Relaxed structures from a DFT study of B on Si's site next to a vacancy of O in SiO2 (P3221)

They can include metastable forms, forms that only their symmetry keeps from distorting, and reference structures, such as a clean host or a free molecule. Many lattices were held, and may come from another functional. Learned potentials proposed many of the starting structures, and made any amorphous part.

A supercell with the defect (1 B, 95 O and 47 Si atoms, net moment 1 μB), relaxed in HSE06:
143
Lattice="-12.2981 4.2602 0 -2.4596 -12.7805 0 7.3788 4.2602 10.8321" pbc="T T T"
Si -3.607 -6.312 0.019
Si -11.007 -1.99 0.006
Si -6.078 -2.014 0.006
Si -1.169 -1.991 0.025
Si -8.544 2.262 0.009
O -4.619 -10.26 0.637
O -12.175 -6.034 0.602
O -9.552 -1.75 0.649
O -7.15 -6.041 0.684
O -2.183 -6.003 0.699
O -4.632 -1.743 0.66
O -12.009 2.511 0.664
O -7.091 2.507 0.656
O -4.663 -6.766 1.148
O -9.668 -6.744 1.063
O -4.626 1.776 1.149
O -12.015 -2.487 1.164
O -7.093 -2.505 1.158
O -2.171 -2.473 1.191
O -9.549 1.765 1.168
Si -11.116 -6.494 1.722
Si -3.611 -10.788 1.795
Si -6.108 -6.531 1.811
Si -1.161 -6.513 1.835
Si -8.546 -2.259 1.804
Si -3.635 -2.255 1.819
Si -11.001 2.005 1.818
Si -6.078 2.001 1.805
O -11.58 -7.865 2.425
O -4.152 -3.653 2.425
O -9.073 -3.639 2.44
O -6.59 0.615 2.445
O -1.739 0.62 2.43
O -6.604 -7.915 2.463
O -1.688 -7.884 2.488
O 0.783 -3.638 2.46
O -11.004 -5.352 2.864
O -3.541 -9.671 2.974
O -6.021 -5.41 2.968
O -1.076 -5.4 2.997
O -3.579 -1.16 3.003
O -8.462 -1.143 2.966
O 1.368 -1.142 2.984
O -6.012 3.109 2.977
Si -7.536 -8.534 3.624
Si -2.619 -8.524 3.635
Si -10.042 -4.266 3.567
Si -5.074 -4.271 3.595
Si -0.141 -4.256 3.629
Si -7.521 -0.006 3.608
Si -2.638 -0.006 3.617
Si -9.989 4.262 3.615
O -10.943 -3.114 4.241
O -5.999 -3.125 4.242
O -8.465 -7.396 4.273
O -3.575 -7.411 4.301
O -1.084 -3.119 4.267
O -8.454 1.133 4.257
O -3.57 1.126 4.277
O 1.37 1.123 4.287
O -9.133 -4.924 4.726
O -4.127 -4.886 4.745
O -9.015 3.639 4.742
O -1.679 -9.15 4.785
O 0.8 -4.872 4.785
O -6.589 -0.63 4.768
O -1.67 -0.61 4.756
O -4.144 3.631 4.784
Si -8.563 -6.26 5.413
Si -3.639 -6.258 5.43
Si 1.299 -6.268 5.416
Si -6.074 -2.014 5.407
Si -1.151 -1.985 5.41
Si -8.522 2.257 5.411
Si -3.62 2.255 5.427
Si 1.3 2.255 5.435
O 0.305 -1.743 6.045
O -2.155 2.509 6.044
O -7.122 -5.964 6.071
O -2.181 -6.024 6.069
O -9.548 -1.781 6.076
O -4.626 -1.774 6.066
O -7.073 2.469 6.078
O 2.754 2.504 6.074
O 0.282 -6.768 6.564
O -4.661 -6.689 6.601
O -7.084 -2.53 6.553
O -2.15 -2.464 6.581
O 2.757 -2.483 6.565
O -4.606 1.765 6.606
O 0.297 1.765 6.599
O -7.09 6.017 6.585
Si -1.166 -6.521 7.219
Si -6.115 -6.432 7.245
Si -8.527 -2.281 7.221
Si 1.3 -2.254 7.207
Si -3.607 -2.249 7.222
Si -6.065 1.997 7.247
Si -1.166 2.016 7.218
Si 3.757 2.001 7.234
O 0.781 -3.637 7.846
O -1.684 -7.898 7.872
O -9.053 -3.659 7.866
O -4.086 -3.638 7.878
O -6.552 0.616 7.917
O -1.702 0.638 7.85
O 3.236 0.616 7.866
O -4.16 4.97 7.906
O -1.084 -5.399 8.374
O 3.885 -5.431 8.383
O -6.045 -5.288 8.39
O -3.563 -1.128 8.387
O 1.358 -1.143 8.373
O -5.999 3.146 8.377
O -1.109 3.135 8.378
O 3.831 3.113 8.4
Si 2.31 -8.522 9.033
Si -0.15 -4.255 9.011
Si -5.05 -4.2 9.047
Si -2.619 0.018 9.019
Si 2.318 -0.028 9.024
Si -5.08 4.287 9.041
Si -0.159 4.259 9.029
Si -7.446 -0.082 9.068
O 1.378 -7.375 9.668
O -1.088 -3.115 9.65
O -5.893 -2.971 9.675
O -3.557 1.143 9.684
O 1.401 1.102 9.707
O -6.033 5.395 9.713
O -1.084 5.399 9.687
O 3.921 -3.241 9.777
O 3.27 -0.703 10.133
O -4.152 -4.881 10.198
O 0.785 -4.873 10.172
O -6.469 -0.742 10.177
O -1.665 -0.606 10.158
O -4.136 3.649 10.183
O 0.778 3.613 10.171
O 5.703 3.647 10.199
B -5.71 -1.846 10.431
Si 1.304 -6.25 10.823
Si -1.199 -2.001 10.811
